Relaxed surfaces of MnCo2Si2 (P-3m1)

Miller indices refer to the conventional cell with roughly a = 3.9 Å, c = 4.7 Å. A slab's termination, or an adsorbate's site, needn't be the most stable one. Unless it was free, the lattice is the bulk crystal's, which may come from another functional.

A (0001) slab (8 Co, 4 Mn and 8 Si atoms), relaxed in r2SCAN:
20
Lattice="3.8948 0 0 -1.9474 3.373 0 0 0 31.3226" pbc="T T F"
Si 0 2.249 7.259
Co 1.947 1.124 7.937
Mn 0 0 8.598
Co 0 2.249 9.546
Si 1.947 1.124 10.258
Si 0 2.249 11.784
Co 1.947 1.124 12.55
Mn 0 0 13.342
Co 0 2.249 14.135
Si 1.947 1.124 14.928
Si 0 2.249 16.394
Co 1.947 1.124 17.187
Mn 0 0 17.981
Co 0 2.249 18.772
Si 1.947 1.124 19.538
Si 0 2.249 21.065
Co 1.947 1.124 21.776
Mn 0 0 22.725
Co 0 2.249 23.386
Si 1.947 1.124 24.063

A (11-20) slab (24 Co, 12 Mn and 24 Si atoms), relaxed in r2SCAN:
60
Lattice="6.746 0 0 0 9.2513 0 0 0 24.017" pbc="T T F"
Mn 0 0 6.945
Mn 0 4.626 6.945
Co 2.32 0.769 7.136
Co 4.426 3.857 7.136
Co 2.32 5.394 7.136
Co 4.426 8.483 7.136
Si 4.529 1.587 7.24
Si 2.217 3.038 7.24
Si 4.529 6.213 7.24
Si 2.217 7.664 7.24
Mn 3.373 0 9.09
Co 5.659 0.763 9.069
Si 1.129 1.585 9.082
Si 5.617 3.04 9.082
Co 1.087 3.863 9.069
Mn 3.373 4.626 9.09
Co 5.659 5.388 9.069
Si 1.129 6.211 9.082
Si 5.617 7.666 9.082
Co 1.087 8.489 9.069
Mn 0 0 11.045
Co 2.244 0.791 11.038
Si 4.512 1.576 11.016
Si 2.234 3.05 11.016
Co 4.502 3.835 11.038
Mn 0 4.626 11.045
Co 2.244 5.416 11.038
Si 4.512 6.202 11.016
Si 2.234 7.675 11.016
Co 4.502 8.461 11.038
Mn 3.373 0 12.972
Co 5.617 0.791 12.979
Si 1.139 1.576 13.001
Si 5.607 3.05 13.001
Co 1.129 3.835 12.979
Mn 3.373 4.626 12.972
Co 5.617 5.416 12.979
Si 1.139 6.202 13.001
Si 5.607 7.675 13.001
Co 1.129 8.461 12.979
Mn 0 0 14.927
Co 2.286 0.763 14.948
Si 4.502 1.585 14.935
Si 2.244 3.04 14.935
Co 4.46 3.863 14.948
Mn 0 4.626 14.927
Co 2.286 5.388 14.948
Si 4.502 6.211 14.935
Si 2.244 7.666 14.935
Co 4.46 8.489 14.948
Si 1.156 1.587 16.777
Si 5.59 3.038 16.777
Si 1.156 6.213 16.777
Si 5.59 7.664 16.777
Co 5.693 0.769 16.881
Co 1.053 3.857 16.881
Co 5.693 5.394 16.881
Co 1.053 8.483 16.881
Mn 3.373 0 17.072
Mn 3.373 4.626 17.072

A (10-10) slab (16 Co, 8 Mn and 16 Si atoms), relaxed in r2SCAN with the first 14 atoms held:
40
Lattice="3.8948 0 0 0 9.2513 0 0 0 26.6477" pbc="T T F"
Si 1.947 1.583 11.637
Co 1.947 3.839 11.637
Si 1.947 6.208 11.637
Co 1.947 8.465 11.637
Mn 0 0 12.762
Mn 0 4.626 12.762
Co 1.947 0.787 13.886
Si 1.947 3.043 13.886
Co 1.947 5.412 13.886
Si 1.947 7.669 13.886
Si 0 1.583 15.01
Co 0 3.839 15.01
Si 0 6.208 15.01
Co 0 8.465 15.01
Co 1.947 0.717 7.16
Co 1.947 5.343 7.16
Si 1.947 2.986 7.331
Si 1.947 7.612 7.331
Co 0 3.858 8.175
Co 0 8.484 8.175
Si 0 1.561 8.291
Si 0 6.187 8.291
Mn 1.947 4.623 9.385
Mn 1.947 9.249 9.385
Co 0 0.789 10.523
Si 0 3.047 10.5
Co 0 5.415 10.523
Si 0 7.673 10.5
Mn 1.947 0.016 16.131
Mn 1.947 4.642 16.131
Co 0 0.769 17.284
Si 0 3.038 17.256
Co 0 5.395 17.284
Si 0 7.664 17.256
Si 1.947 1.605 18.318
Co 1.947 3.855 18.342
Si 1.947 6.231 18.318
Co 1.947 8.481 18.342
Mn 0 4.49 19.634
Mn 0 9.116 19.634

A (02-21) slab (16 Co, 8 Mn and 16 Si atoms), relaxed in r2SCAN:
40
Lattice="3.8948 0 0 -1.9474 9.847 0 0 0 26.9665" pbc="T T F"
Co 1.947 0.949 7.197
Si 0 2.055 7.763
Si 0 8.725 8.115
Mn 1.947 3.469 8.482
Co 0 6.543 8.716
Co 1.947 9.797 8.67
Mn 1.947 1.055 9.523
Si 1.947 7.72 9.545
Si 0 4.482 9.775
Co 0 2.301 10.226
Co 1.947 5.515 10.208
Si 0 0.052 11.09
Mn 0 6.687 11.088
Si 1.947 3.408 11.18
Co 1.947 1.174 11.878
Co 1.947 7.784 11.913
Mn 0 2.297 12.664
Si 1.947 5.567 12.69
Si 0 8.91 12.692
Co 1.947 3.445 13.485
Co 0 6.682 13.478
Si 1.947 1.217 14.271
Si 0 4.56 14.273
Mn 1.947 7.83 14.298
Co 0 2.343 15.051
Co 0 8.953 15.084
Si 0 6.719 15.782
Si 0 0.228 15.872
Mn 1.947 3.441 15.875
Co 1.947 7.826 16.737
Co 0 4.612 16.755
Si 1.947 5.645 17.188
Si 0 2.407 17.417
Mn 0 9.072 17.44
Co 1.947 3.584 18.247
Co 0 0.33 18.294
Mn 0 6.659 18.48
Si 1.947 1.403 18.847
Si 1.947 8.071 19.2
Co 0 9.178 19.768
